Relaxed structures from a DFT study of an adlayer of CO on Ni-terminated δ-Ni2Si(100) (axes b < a < c)

They can include metastable forms and reference structures, such as a clean host or a free molecule. Learned potentials proposed many of the starting structures, and made any amorphous part.

A slab (C12Ni48O12Si24), relaxed in rev-vdW-DF2 with the first 32 atoms held:
96
Lattice="10.2355 0 0 -0.551 10.2207 0 0 0 22.5" pbc="T T F"
Ni 0.311 1.679 6
Ni 7.85 4.234 6
Ni 5.154 6.789 6
Ni 2.457 9.344 6
Ni 4.737 0.949 6.646
Ni 2.041 3.504 6.646
Ni 9.58 6.059 6.646
Ni 6.883 8.614 6.646
Si 9.008 0.055 6.872
Si 6.311 2.61 6.872
Si 3.615 5.165 6.872
Si 0.918 7.72 6.872
Si 2.542 1.332 7.232
Si -0.155 3.887 7.232
Si 7.384 6.443 7.232
Si 4.687 8.998 7.232
Ni 8.507 2.226 7.459
Ni 5.81 4.782 7.459
Ni 3.114 7.337 7.459
Ni 0.417 9.892 7.459
Ni 6.777 0.401 8.104
Ni 4.081 2.956 8.104
Ni 1.384 5.511 8.104
Ni 8.923 8.067 8.104
Ni 0.762 2.154 8.508
Ni 8.3 4.709 8.508
Ni 5.604 7.264 8.508
Ni 2.907 9.819 8.508
Ni 9.268 0.329 9.154
Ni 6.571 2.884 9.154
Ni 3.874 5.439 9.154
Ni 1.178 7.994 9.154
Si 4.99 1.214 9.192
Si 2.318 3.807 9.414
Si 9.867 6.364 9.406
Si 7.164 8.905 9.393
Si 8.769 2.485 9.683
Si 6.051 5.06 9.697
Si 3.366 7.607 9.706
Si 0.679 10.153 9.697
Ni 2.793 1.627 9.864
Ni 0.131 4.197 9.865
Ni 7.669 6.74 9.879
Ni 4.966 9.262 9.879
Ni 7.275 0.817 10.692
Ni 4.446 3.502 10.708
Ni 1.845 6.046 10.746
Ni 9.44 8.523 10.708
Ni 0.307 1.617 11.024
Ni 7.791 4.18 11.002
Ni 5.115 6.766 11.043
Ni 2.396 9.278 11.053
Ni 4.684 0.921 11.38
Si 6.278 2.587 11.828
Ni 9.548 5.947 11.838
Ni 6.825 8.563 11.814
Ni 1.936 3.514 11.878
Si 9.833 3.617 11.927
Si 9.033 0.031 11.958
Si 3.615 5.207 12.013
Si 7.247 6.246 12.003
Si 2.505 1.259 12.083
Si 0.917 7.744 12.082
Si 4.574 8.976 12.097
Ni 8.373 2.105 12.621
Ni 5.759 4.684 12.611
Ni 3.12 7.358 12.679
Ni 0.431 9.931 12.653
Ni 6.226 0.563 13.21
Ni 4.256 2.497 13.19
Ni 8.858 8.153 13.166
Ni 1.356 5.542 13.323
C 9.612 5.506 13.649
C 7.063 7.905 13.623
C 1.385 3.605 13.669
C 4.585 0.87 14.119
C 1.159 0.126 14.379
C 8.573 2.388 14.374
C 6.134 4.832 14.352
C 3.592 7.661 14.376
O 1.105 3.012 14.646
O 9.041 5.218 14.637
O 6.449 7.61 14.59
C 6.976 0.17 14.793
C 3.908 3.256 14.778
C 9.333 8.059 14.884
O 4.046 0.34 15.022
C 1.616 5.88 15.056
O 1.219 0.341 15.505
O 8.65 2.538 15.509
O 6.344 4.871 15.48
O 3.837 7.819 15.486
O 3.729 3.604 15.856
O 6.772 10.178 15.864
O 9.519 8.005 16.013
O 1.674 5.986 16.193

A slab (C12Ni48O12Si24), relaxed in rev-vdW-DF2 with the first 32 atoms held:
96
Lattice="10.2355 0 0 -0.551 10.2207 0 0 0 22.5" pbc="T T F"
Ni 0.311 1.679 6
Ni 7.85 4.234 6
Ni 5.154 6.789 6
Ni 2.457 9.344 6
Ni 4.737 0.949 6.646
Ni 2.041 3.504 6.646
Ni 9.58 6.059 6.646
Ni 6.883 8.614 6.646
Si 9.008 0.055 6.872
Si 6.311 2.61 6.872
Si 3.615 5.165 6.872
Si 0.918 7.72 6.872
Si 2.542 1.332 7.232
Si -0.155 3.887 7.232
Si 7.384 6.443 7.232
Si 4.687 8.998 7.232
Ni 8.507 2.226 7.459
Ni 5.81 4.782 7.459
Ni 3.114 7.337 7.459
Ni 0.417 9.892 7.459
Ni 6.777 0.401 8.104
Ni 4.081 2.956 8.104
Ni 1.384 5.511 8.104
Ni 8.923 8.067 8.104
Ni 0.762 2.154 8.508
Ni 8.3 4.709 8.508
Ni 5.604 7.264 8.508
Ni 2.907 9.819 8.508
Ni 9.268 0.329 9.154
Ni 6.571 2.884 9.154
Ni 3.874 5.439 9.154
Ni 1.178 7.994 9.154
Si 5.018 1.249 9.377
Si 2.321 3.804 9.378
Si 9.86 6.359 9.377
Si 7.163 8.915 9.377
Si 8.767 2.495 9.686
Si 6.07 5.051 9.686
Si 3.374 7.606 9.685
Si 0.677 10.161 9.686
Ni 2.824 1.633 9.883
Ni 0.127 4.188 9.883
Ni 7.666 6.743 9.884
Ni 4.969 9.299 9.884
Ni 7.245 0.896 10.699
Ni 4.549 3.451 10.699
Ni 1.852 6.005 10.7
Ni 9.391 8.561 10.7
Ni 0.236 1.572 11.039
Ni 7.775 4.128 11.039
Ni 5.078 6.683 11.039
Ni 2.381 9.237 11.039
Ni 4.616 0.879 11.757
Ni 1.919 3.434 11.758
Ni 9.458 5.99 11.758
Ni 6.761 8.546 11.757
Si 8.955 0.028 12.013
Si 2.368 1.128 12.007
Si 6.259 2.583 12.014
Si 9.908 3.686 12.007
Si 3.562 5.138 12.014
Si 7.21 6.24 12.008
Si 0.865 7.693 12.013
Si 4.512 8.794 12.008
Ni 8.434 2.161 12.66
Ni 5.737 4.716 12.661
Ni 3.038 7.27 12.662
Ni 0.342 9.825 12.661
Ni 6.569 0.441 13.164
Ni 3.872 2.995 13.164
Ni 1.174 5.548 13.164
Ni 8.712 8.105 13.164
C 4.766 0.324 13.621
C 2.07 2.876 13.622
C 9.606 5.434 13.622
C 6.909 7.99 13.621
C 8.78 2.402 14.394
C 6.08 4.96 14.396
C 3.38 7.514 14.398
C 0.688 10.065 14.396
O 4.115 0.074 14.575
O 1.419 2.626 14.576
O 8.956 5.185 14.576
O 6.257 7.742 14.575
C 7.062 0.273 14.876
C 4.367 2.828 14.876
C 1.667 5.38 14.876
C 9.203 7.936 14.877
O 8.942 2.513 15.525
O 6.24 5.074 15.526
O 3.541 7.626 15.528
O 0.851 10.174 15.526
O 7.256 0.167 15.999
O 4.564 2.722 15.998
O 1.863 5.274 15.999
O 9.394 7.831 16.001

A slab (C12Ni48O12Si24), relaxed in rev-vdW-DF2 with the first 32 atoms held:
96
Lattice="10.2355 0 0 -0.551 10.2207 0 0 0 22.5" pbc="T T F"
Ni 0.311 1.679 6
Ni 7.85 4.234 6
Ni 5.154 6.789 6
Ni 2.457 9.344 6
Ni 4.737 0.949 6.646
Ni 2.041 3.504 6.646
Ni 9.58 6.059 6.646
Ni 6.883 8.614 6.646
Si 9.008 0.055 6.872
Si 6.311 2.61 6.872
Si 3.615 5.165 6.872
Si 0.918 7.72 6.872
Si 2.542 1.332 7.232
Si -0.155 3.887 7.232
Si 7.384 6.443 7.232
Si 4.687 8.998 7.232
Ni 8.507 2.226 7.459
Ni 5.81 4.782 7.459
Ni 3.114 7.337 7.459
Ni 0.417 9.892 7.459
Ni 6.777 0.401 8.104
Ni 4.081 2.956 8.104
Ni 1.384 5.511 8.104
Ni 8.923 8.067 8.104
Ni 0.762 2.154 8.508
Ni 8.3 4.709 8.508
Ni 5.604 7.264 8.508
Ni 2.907 9.819 8.508
Ni 9.268 0.329 9.154
Ni 6.571 2.884 9.154
Ni 3.874 5.439 9.154
Ni 1.178 7.994 9.154
Si 5.018 1.249 9.38
Si 2.321 3.804 9.378
Si 9.859 6.359 9.375
Si 7.163 8.915 9.377
Si 8.768 2.495 9.686
Si 6.07 5.05 9.685
Si 3.373 7.606 9.685
Si 0.678 10.162 9.687
Ni 2.824 1.633 9.886
Ni 0.127 4.188 9.884
Ni 7.666 6.743 9.883
Ni 4.969 9.299 9.885
Ni 7.247 0.897 10.701
Ni 4.549 3.448 10.702
Ni 1.849 6.006 10.701
Ni 9.392 8.564 10.7
Ni 0.238 1.574 11.04
Ni 7.769 4.124 11.041
Ni 5.074 6.679 11.039
Ni 2.382 9.238 11.04
Ni 4.622 0.873 11.762
Ni 1.914 3.44 11.761
Ni 9.449 5.994 11.754
Ni 6.764 8.539 11.757
Si 8.958 0.03 12.014
Si 2.375 1.135 12.013
Si 6.257 2.579 12.02
Si 9.902 3.689 12.009
Si 3.558 5.134 12.013
Si 7.2 6.233 12.004
Si 0.865 7.696 12.013
Si 4.514 8.789 12.008
Ni 8.434 2.163 12.666
Ni 5.728 4.71 12.666
Ni 3.037 7.265 12.663
Ni 0.348 9.831 12.662
Ni 6.581 0.432 13.165
Ni 3.863 2.982 13.164
Ni 1.156 5.555 13.168
Ni 8.72 8.113 13.166
C 4.781 0.303 13.625
C 2.059 2.892 13.624
C 9.584 5.453 13.619
C 6.918 7.984 13.621
C 8.772 2.419 14.4
C 6.058 4.955 14.403
C 3.391 7.492 14.398
C 0.702 10.077 14.394
O 4.134 0.052 14.581
O 1.41 2.645 14.58
O 8.931 5.206 14.572
O 6.269 7.734 14.577
C 7.083 0.267 14.874
C 4.357 2.806 14.875
C 1.635 5.394 14.885
C 9.212 7.959 14.879
O 8.927 2.543 15.53
O 6.209 5.067 15.535
O 3.563 7.591 15.528
O 0.872 10.194 15.523
O 7.284 0.164 15.997
O 4.548 2.699 15.999
O 1.813 5.296 16.012
O 9.405 7.865 16.003

A slab (C14Ni48O14Si24), relaxed in rev-vdW-DF2 with the first 32 atoms held:
100
Lattice="10.2355 0 0 -0.551 10.2207 0 0 0 22.5" pbc="T T F"
Ni 0.311 1.679 6
Ni 7.85 4.234 6
Ni 5.154 6.789 6
Ni 2.457 9.344 6
Ni 4.737 0.949 6.646
Ni 2.041 3.504 6.646
Ni 9.58 6.059 6.646
Ni 6.883 8.614 6.646
Si 9.008 0.055 6.872
Si 6.311 2.61 6.872
Si 3.615 5.165 6.872
Si 0.918 7.72 6.872
Si 2.542 1.332 7.232
Si -0.155 3.887 7.232
Si 7.384 6.443 7.232
Si 4.687 8.998 7.232
Ni 8.507 2.226 7.459
Ni 5.81 4.782 7.459
Ni 3.114 7.337 7.459
Ni 0.417 9.892 7.459
Ni 6.777 0.401 8.104
Ni 4.081 2.956 8.104
Ni 1.384 5.511 8.104
Ni 8.923 8.067 8.104
Ni 0.762 2.154 8.508
Ni 8.3 4.709 8.508
Ni 5.604 7.264 8.508
Ni 2.907 9.819 8.508
Ni 9.268 0.329 9.154
Ni 6.571 2.884 9.154
Ni 3.874 5.439 9.154
Ni 1.178 7.994 9.154
Si 5.014 1.239 9.337
Si 9.829 6.322 9.34
Si 2.299 3.801 9.386
Si 7.161 8.882 9.351
Si 8.754 2.518 9.713
Si 6.083 5.047 9.719
Si 3.369 7.588 9.7
Si 0.656 10.163 9.687
Ni 2.823 1.63 9.821
Ni 4.964 9.287 9.829
Ni 0.125 4.163 9.956
Ni 7.642 6.734 9.956
Ni 7.184 0.899 10.641
Ni 4.55 3.408 10.67
Ni 1.826 5.95 10.727
Ni 9.352 8.537 10.699
Ni 0.306 1.704 10.983
Ni 5.165 6.804 10.989
Ni 2.423 9.309 10.966
Ni 7.865 4.253 11.091
Ni 9.616 6.097 11.618
Ni 4.669 0.922 11.744
Ni 6.843 8.568 11.744
Si 9.002 0.075 11.804
Ni 2.086 3.413 11.815
Si 3.646 5.198 11.818
Si 2.358 1.124 11.902
Si 0.946 7.759 11.88
Si 6.351 2.63 11.954
Si 4.538 8.898 11.96
Si 10.019 3.865 12.203
Si 7.367 6.336 12.209
Ni 8.518 2.167 12.498
Ni 5.736 4.762 12.514
Ni 3.099 7.316 12.528
Ni 0.334 9.861 12.536
Ni 6.823 0.326 13.099
Ni 4.136 2.845 13.276
C 4.183 0.895 13.548
C 2.2 2.914 13.617
C 6.258 8.735 13.56
Ni 1.135 6.087 13.66
Ni 9.469 7.835 13.668
C -0.079 4.584 14.008
C 8.066 6.511 14.025
C 8.946 1.979 14.218
C 5.503 5.282 14.203
C 3.256 7.691 14.261
C 0.644 10.059 14.277
O 3.928 0.286 14.524
O 1.653 2.606 14.614
O 6.004 8.138 14.55
C 6.629 0.756 14.829
C 2.152 5.342 14.947
C 8.636 8.802 14.946
C 4.49 2.982 15.03
O 9.714 4.353 15.076
O 7.874 6.035 15.086
C 0.373 7.167 15.055
O 9.245 1.753 15.304
O 5.251 5.621 15.271
O 3.361 7.945 15.378
O 0.87 10.194 15.397
O 8.292 9.234 15.946
O 6.535 0.873 15.963
O 2.59 5.042 15.96
O 4.595 2.934 16.166
O 0.445 7.246 16.213

A slab (C14Ni48O14Si24), relaxed in rev-vdW-DF2 with the first 32 atoms held:
100
Lattice="10.2355 0 0 -0.551 10.2207 0 0 0 22.5" pbc="T T F"
Ni 0.311 1.679 6
Ni 7.85 4.234 6
Ni 5.154 6.789 6
Ni 2.457 9.344 6
Ni 4.737 0.949 6.646
Ni 2.041 3.504 6.646
Ni 9.58 6.059 6.646
Ni 6.883 8.614 6.646
Si 9.008 0.055 6.872
Si 6.311 2.61 6.872
Si 3.615 5.165 6.872
Si 0.918 7.72 6.872
Si 2.542 1.332 7.232
Si -0.155 3.887 7.232
Si 7.384 6.443 7.232
Si 4.687 8.998 7.232
Ni 8.507 2.226 7.459
Ni 5.81 4.782 7.459
Ni 3.114 7.337 7.459
Ni 0.417 9.892 7.459
Ni 6.777 0.401 8.104
Ni 4.081 2.956 8.104
Ni 1.384 5.511 8.104
Ni 8.923 8.067 8.104
Ni 0.762 2.154 8.508
Ni 8.3 4.709 8.508
Ni 5.604 7.264 8.508
Ni 2.907 9.819 8.508
Ni 9.268 0.329 9.154
Ni 6.571 2.884 9.154
Ni 3.874 5.439 9.154
Ni 1.178 7.994 9.154
Si 5.012 1.241 9.337
Si 2.293 3.796 9.349
Si 9.828 6.324 9.337
Si 7.165 8.889 9.39
Si 8.758 2.516 9.719
Si 6.088 5.047 9.712
Si 3.372 7.592 9.688
Si 0.654 10.162 9.7
Ni 2.816 1.626 9.829
Ni 4.97 9.296 9.821
Ni 0.122 4.164 9.955
Ni 7.644 6.739 9.958
Ni 4.555 3.393 10.642
Ni 7.204 0.898 10.67
Ni 1.828 5.971 10.698
Ni 9.333 8.539 10.729
Ni 0.329 1.695 10.986
Ni 5.181 6.792 10.986
Ni 2.424 9.317 10.964
Ni 7.868 4.257 11.09
Ni 9.613 6.107 11.616
Ni 4.715 0.886 11.744
Ni 1.993 3.473 11.742
Si 9.04 0.095 11.821
Si 3.636 5.168 11.8
Ni 6.786 8.667 11.823
Si 0.953 7.76 11.877
Si 4.486 8.809 11.903
Si 2.454 1.192 11.963
Si 6.331 2.658 11.952
Si 9.975 3.877 12.207
Si 7.364 6.389 12.207
Ni 8.496 2.16 12.51
Ni 5.75 4.796 12.498
Ni 3.082 7.258 12.535
Ni 0.402 9.889 12.526
Ni 3.996 3.008 13.099
Ni 6.665 0.475 13.276
C 4.716 0.411 13.551
C 2.186 2.915 13.56
Ni 9.496 7.872 13.648
C 6.273 8.768 13.625
Ni 1.109 6.067 13.673
C -0.143 4.598 14.021
C 8.056 6.585 14.017
C 9.034 1.966 14.197
C 5.526 5.225 14.213
C 3.254 7.589 14.275
C 0.77 10.076 14.257
O 4.127 0.124 14.53
O 1.604 2.637 14.553
O 5.989 8.211 14.623
C 4.428 2.85 14.832
C 8.704 8.863 14.927
C 6.784 0.86 15.024
C 2.111 5.292 14.96
O 9.61 4.388 15.076
O 7.845 6.151 15.091
C 0.374 7.176 15.051
O 9.387 1.744 15.268
O 5.275 5.523 15.294
O 3.369 7.832 15.393
O 1.013 10.202 15.375
O 8.383 9.293 15.937
O 4.536 2.773 15.968
O 2.559 4.977 15.964
O 6.732 0.988 16.158
O 0.444 7.259 16.209

A slab (C14Ni48O14Si24), relaxed in rev-vdW-DF2 with the first 32 atoms held:
100
Lattice="10.2355 0 0 -0.551 10.2207 0 0 0 22.5" pbc="T T F"
Ni 0.311 1.679 6
Ni 7.85 4.234 6
Ni 5.154 6.789 6
Ni 2.457 9.344 6
Ni 4.737 0.949 6.646
Ni 2.041 3.504 6.646
Ni 9.58 6.059 6.646
Ni 6.883 8.614 6.646
Si 9.008 0.055 6.872
Si 6.311 2.61 6.872
Si 3.615 5.165 6.872
Si 0.918 7.72 6.872
Si 2.542 1.332 7.232
Si -0.155 3.887 7.232
Si 7.384 6.443 7.232
Si 4.687 8.998 7.232
Ni 8.507 2.226 7.459
Ni 5.81 4.782 7.459
Ni 3.114 7.337 7.459
Ni 0.417 9.892 7.459
Ni 6.777 0.401 8.104
Ni 4.081 2.956 8.104
Ni 1.384 5.511 8.104
Ni 8.923 8.067 8.104
Ni 0.762 2.154 8.508
Ni 8.3 4.709 8.508
Ni 5.604 7.264 8.508
Ni 2.907 9.819 8.508
Ni 9.268 0.329 9.154
Ni 6.571 2.884 9.154
Ni 3.874 5.439 9.154
Ni 1.178 7.994 9.154
Si 5.015 1.239 9.336
Si 9.833 6.32 9.339
Si 7.161 8.881 9.343
Si 2.301 3.801 9.393
Si 8.757 2.518 9.71
Si 6.086 5.047 9.719
Si 3.371 7.588 9.699
Si 0.658 10.164 9.688
Ni 2.825 1.63 9.822
Ni 4.966 9.287 9.829
Ni 0.128 4.161 9.962
Ni 7.647 6.732 9.951
Ni 7.187 0.898 10.643
Ni 4.553 3.411 10.67
Ni 1.839 5.946 10.731
Ni 9.362 8.531 10.696
Ni 0.306 1.707 10.991
Ni 5.167 6.805 10.984
Ni 2.43 9.306 10.965
Ni 7.872 4.247 11.091
Ni 9.63 6.089 11.618
Ni 4.673 0.922 11.741
Ni 6.862 8.557 11.731
Si 9.008 0.073 11.798
Ni 2.099 3.404 11.827
Si 3.653 5.197 11.829
Si 2.357 1.114 11.9
Si 0.96 7.754 11.88
Si 6.355 2.629 11.953
Si 4.558 8.905 11.965
Si 10.023 3.856 12.214
Si 7.379 6.33 12.199
Ni 8.516 2.16 12.508
Ni 5.745 4.767 12.512
Ni 3.12 7.323 12.528
Ni 0.335 9.85 12.538
Ni 6.825 0.297 13.097
Ni 4.168 2.847 13.275
C 4.189 0.896 13.545
C 6.31 8.7 13.549
C 2.237 2.89 13.629
Ni 1.177 6.057 13.639
Ni 9.511 7.806 13.684
C -0.025 4.545 14.025
C 8.12 6.468 14.006
C 8.938 1.961 14.228
C 5.539 5.288 14.205
C 3.301 7.702 14.257
C 0.647 10.041 14.279
O 3.926 0.293 14.522
O 6.073 8.101 14.541
O 1.699 2.568 14.626
C 6.634 0.692 14.837
C 2.223 5.324 14.908
C 4.564 2.975 15.02
C 8.677 8.748 14.981
O 9.812 4.31 15.108
O 7.938 5.954 15.052
C 0.434 7.131 15.05
O 9.238 1.726 15.312
O 5.309 5.62 15.28
O 3.425 7.944 15.375
O 0.88 10.171 15.399
O 2.675 5.027 15.916
O 6.546 0.763 15.975
O 8.335 9.172 15.985
O 4.71 2.922 16.151
O 0.525 7.207 16.207

A slab (C15Ni48O15Si24), relaxed in rev-vdW-DF2 with the first 32 atoms held:
102
Lattice="10.2355 0 0 -0.551 10.2207 0 0 0 22.5" pbc="T T F"
Ni 0.311 1.679 6
Ni 7.85 4.234 6
Ni 5.154 6.789 6
Ni 2.457 9.344 6
Ni 4.737 0.949 6.646
Ni 2.041 3.504 6.646
Ni 9.58 6.059 6.646
Ni 6.883 8.614 6.646
Si 9.008 0.055 6.872
Si 6.311 2.61 6.872
Si 3.615 5.165 6.872
Si 0.918 7.72 6.872
Si 2.542 1.332 7.232
Si -0.155 3.887 7.232
Si 7.384 6.443 7.232
Si 4.687 8.998 7.232
Ni 8.507 2.226 7.459
Ni 5.81 4.782 7.459
Ni 3.114 7.337 7.459
Ni 0.417 9.892 7.459
Ni 6.777 0.401 8.104
Ni 4.081 2.956 8.104
Ni 1.384 5.511 8.104
Ni 8.923 8.067 8.104
Ni 0.762 2.154 8.508
Ni 8.3 4.709 8.508
Ni 5.604 7.264 8.508
Ni 2.907 9.819 8.508
Ni 9.268 0.329 9.154
Ni 6.571 2.884 9.154
Ni 3.874 5.439 9.154
Ni 1.178 7.994 9.154
Si 9.831 6.315 9.315
Si 5.024 1.241 9.365
Si 2.303 3.798 9.393
Si 7.165 8.886 9.355
Si 8.77 2.523 9.665
Si 6.084 5.037 9.732
Si 3.372 7.602 9.69
Si 0.653 10.166 9.695
Ni 2.828 1.631 9.832
Ni 7.638 6.726 9.938
Ni 4.987 9.301 9.857
Ni 0.127 4.145 9.968
Ni 4.571 3.391 10.686
Ni 1.807 5.957 10.691
Ni 9.349 8.525 10.685
Ni 7.196 1.042 10.75
Ni 0.253 1.679 11.02
Ni 5.139 6.82 10.954
Ni 2.439 9.32 10.959
Ni 7.832 4.145 11.111
Ni 9.599 6.05 11.575
Ni 6.867 8.472 11.733
Si 8.971 0.035 11.817
Ni 4.69 0.936 11.792
Ni 2.039 3.39 11.823
Si 3.589 5.187 11.774
Si 2.347 1.111 11.906
Si 0.936 7.739 11.853
Si 4.554 8.905 11.988
Si 6.333 2.651 12.169
Si 9.98 3.84 12.228
Si 7.392 6.258 12.203
Ni 5.659 4.836 12.481
Ni 3.085 7.32 12.502
Ni 0.334 9.828 12.53
Ni 8.601 2.086 12.845
Ni 6.846 0.177 13.125
Ni 4.079 2.87 13.296
C 6.265 8.582 13.533
C 4.168 0.907 13.569
C 2.164 2.873 13.621
Ni 1.133 6.009 13.6
Ni 9.454 7.769 13.624
C 7.203 2.964 13.885
C -0.082 4.499 14.049
C 8.058 6.415 14.032
C 5.396 5.327 14.178
C 3.239 7.696 14.234
C 0.7 9.929 14.268
C 9.3 1.677 14.45
O 6.012 7.99 14.528
O 3.938 0.313 14.559
O 1.639 2.522 14.618
C 6.646 0.52 14.881
C 2.172 5.308 14.9
C 8.636 8.697 14.944
O 7.181 3.348 14.999
C 0.364 7.074 14.99
C 4.406 2.976 15.071
O 9.791 4.265 15.143
O 7.887 5.972 15.107
O 5.207 5.596 15.277
O 3.345 7.945 15.352
O 0.965 10 15.385
O 9.485 1.496 15.564
O 2.58 5.038 15.935
O 6.53 0.6 16.015
O 8.308 9.061 15.977
O 0.44 7.148 16.149
O 4.489 2.862 16.203

A slab (C15Ni48O15Si24), relaxed in rev-vdW-DF2 with the first 32 atoms held:
102
Lattice="10.2355 0 0 -0.551 10.2207 0 0 0 22.5" pbc="T T F"
Ni 0.311 1.679 6
Ni 7.85 4.234 6
Ni 5.154 6.789 6
Ni 2.457 9.344 6
Ni 4.737 0.949 6.646
Ni 2.041 3.504 6.646
Ni 9.58 6.059 6.646
Ni 6.883 8.614 6.646
Si 9.008 0.055 6.872
Si 6.311 2.61 6.872
Si 3.615 5.165 6.872
Si 0.918 7.72 6.872
Si 2.542 1.332 7.232
Si -0.155 3.887 7.232
Si 7.384 6.443 7.232
Si 4.687 8.998 7.232
Ni 8.507 2.226 7.459
Ni 5.81 4.782 7.459
Ni 3.114 7.337 7.459
Ni 0.417 9.892 7.459
Ni 6.777 0.401 8.104
Ni 4.081 2.956 8.104
Ni 1.384 5.511 8.104
Ni 8.923 8.067 8.104
Ni 0.762 2.154 8.508
Ni 8.3 4.709 8.508
Ni 5.604 7.264 8.508
Ni 2.907 9.819 8.508
Ni 9.268 0.329 9.154
Ni 6.571 2.884 9.154
Ni 3.874 5.439 9.154
Ni 1.178 7.994 9.154
Si 9.83 6.316 9.321
Si 5.021 1.244 9.372
Si 2.297 3.793 9.361
Si 7.169 8.896 9.385
Si 8.773 2.515 9.677
Si 6.091 5.034 9.727
Si 3.371 7.602 9.681
Si 0.655 10.162 9.709
Ni 2.818 1.626 9.836
Ni 4.99 9.309 9.848
Ni 7.64 6.737 9.938
Ni 0.12 4.143 9.962
Ni 4.585 3.365 10.663
Ni 1.813 5.959 10.668
Ni 9.338 8.517 10.715
Ni 7.223 1.033 10.788
Ni 5.158 6.805 10.939
Ni 0.293 1.666 11.016
Ni 2.451 9.327 10.96
Ni 7.838 4.15 11.107
Ni 9.602 6.048 11.583
Si 9.018 0.049 11.831
Ni 4.758 0.901 11.816
Ni 1.963 3.429 11.755
Si 3.581 5.146 11.763
Si 0.952 7.729 11.845
Ni 6.811 8.579 11.789
Si 4.511 8.813 11.93
Si 2.463 1.162 11.969
Si 6.319 2.679 12.175
Si 9.953 3.84 12.234
Si 7.383 6.316 12.18
Ni 5.678 4.865 12.457
Ni 3.082 7.257 12.498
Ni 0.405 9.841 12.517
Ni 8.594 2.071 12.846
Ni 3.98 3.032 13.121
Ni 6.719 0.265 13.329
C 4.758 0.346 13.59
C 2.186 2.825 13.561
Ni 1.154 5.961 13.609
Ni 9.528 7.771 13.63
C 6.304 8.573 13.59
C 7.203 2.945 13.89
C 8.102 6.443 13.983
C -0.085 4.475 14.067
C 5.43 5.281 14.177
C 3.247 7.572 14.24
C 0.814 9.931 14.247
C 9.344 1.661 14.427
O 4.155 0.113 14.574
O 1.63 2.496 14.556
O 6.032 8 14.585
C 4.395 2.819 14.86
C 2.191 5.212 14.894
O 7.191 3.332 15.005
O 7.911 5.98 15.048
C 0.422 7.04 15.001
C 8.736 8.684 14.968
C 6.843 0.525 15.111
O 9.786 4.248 15.161
O 5.243 5.511 15.285
O 3.374 7.802 15.36
O 1.094 9.995 15.361
O 9.569 1.468 15.533
O 2.603 4.918 15.919
O 4.506 2.665 15.986
O 8.428 9.027 16.015
O 6.752 0.601 16.246
O 0.507 7.107 16.159

A slab (C15Ni48O15Si24), relaxed in rev-vdW-DF2 with the first 32 atoms held:
102
Lattice="10.2355 0 0 -0.551 10.2207 0 0 0 22.5" pbc="T T F"
Ni 0.311 1.679 6
Ni 7.85 4.234 6
Ni 5.154 6.789 6
Ni 2.457 9.344 6
Ni 4.737 0.949 6.646
Ni 2.041 3.504 6.646
Ni 9.58 6.059 6.646
Ni 6.883 8.614 6.646
Si 9.008 0.055 6.872
Si 6.311 2.61 6.872
Si 3.615 5.165 6.872
Si 0.918 7.72 6.872
Si 2.542 1.332 7.232
Si -0.155 3.887 7.232
Si 7.384 6.443 7.232
Si 4.687 8.998 7.232
Ni 8.507 2.226 7.459
Ni 5.81 4.782 7.459
Ni 3.114 7.337 7.459
Ni 0.417 9.892 7.459
Ni 6.777 0.401 8.104
Ni 4.081 2.956 8.104
Ni 1.384 5.511 8.104
Ni 8.923 8.067 8.104
Ni 0.762 2.154 8.508
Ni 8.3 4.709 8.508
Ni 5.604 7.264 8.508
Ni 2.907 9.819 8.508
Ni 9.268 0.329 9.154
Ni 6.571 2.884 9.154
Ni 3.874 5.439 9.154
Ni 1.178 7.994 9.154
Si 5.011 1.244 9.33
Si 9.825 6.327 9.338
Si 2.317 3.812 9.42
Si 7.159 8.876 9.361
Si 8.768 2.513 9.706
Si 6.085 5.057 9.679
Si 3.377 7.563 9.727
Si 0.661 10.17 9.681
Ni 2.842 1.646 9.848
Ni 4.949 9.285 9.811
Ni 0.141 4.181 9.944
Ni 7.626 6.728 9.977
Ni 7.222 0.807 10.601
Ni 9.332 8.538 10.681
Ni 4.518 3.585 10.792
Ni 1.914 5.909 10.803
Ni 2.413 9.325 10.946
Ni 0.325 1.694 10.962
Ni 7.885 4.247 11.027
Ni 5.114 6.619 11.116
Ni 9.577 6.092 11.613
Ni 4.662 0.895 11.731
Si 6.344 2.556 11.733
Si 9.002 0.036 11.837
Ni 2.047 3.458 11.85
Si 0.91 7.751 11.823
Ni 6.795 8.518 11.774
Si 2.369 1.155 11.934
Si 4.509 8.831 11.92
Si 9.992 3.857 12.168
Si 7.331 6.292 12.246
Si 3.648 5.191 12.265
Ni 8.515 2.146 12.429
Ni 0.349 9.862 12.515
Ni 3.007 7.378 12.584
Ni 5.951 4.526 12.823
Ni 6.824 0.348 13.074
Ni 3.981 2.754 13.327
C 4.212 0.826 13.546
C 2.037 2.914 13.618
Ni 9.275 7.895 13.557
C 6.121 8.778 13.576
Ni 1.026 6.121 13.653
C -0.244 4.66 13.934
C 4.633 5.387 13.942
C 8.956 1.961 14.143
C 7.84 6.613 14.099
C 3.03 7.789 14.323
C 0.661 10.073 14.254
C 6.693 3.946 14.353
O 3.98 0.195 14.514
O 1.476 2.662 14.624
O 5.785 8.232 14.569
C 6.613 0.792 14.801
C 8.536 8.935 14.836
O 9.466 4.471 14.976
C 0.156 7.228 14.963
C 4.206 2.903 15.115
C 1.889 5.373 15.059
O 4.696 5.738 15.068
O 9.244 1.777 15.24
O 7.588 6.33 15.21
O 6.949 3.652 15.43
O 0.868 10.215 15.376
O 3.072 7.992 15.453
O 6.476 0.882 15.933
O 8.237 9.352 15.857
O 2.206 5.044 16.105
O 0.193 7.32 16.123
O 4.206 2.871 16.255
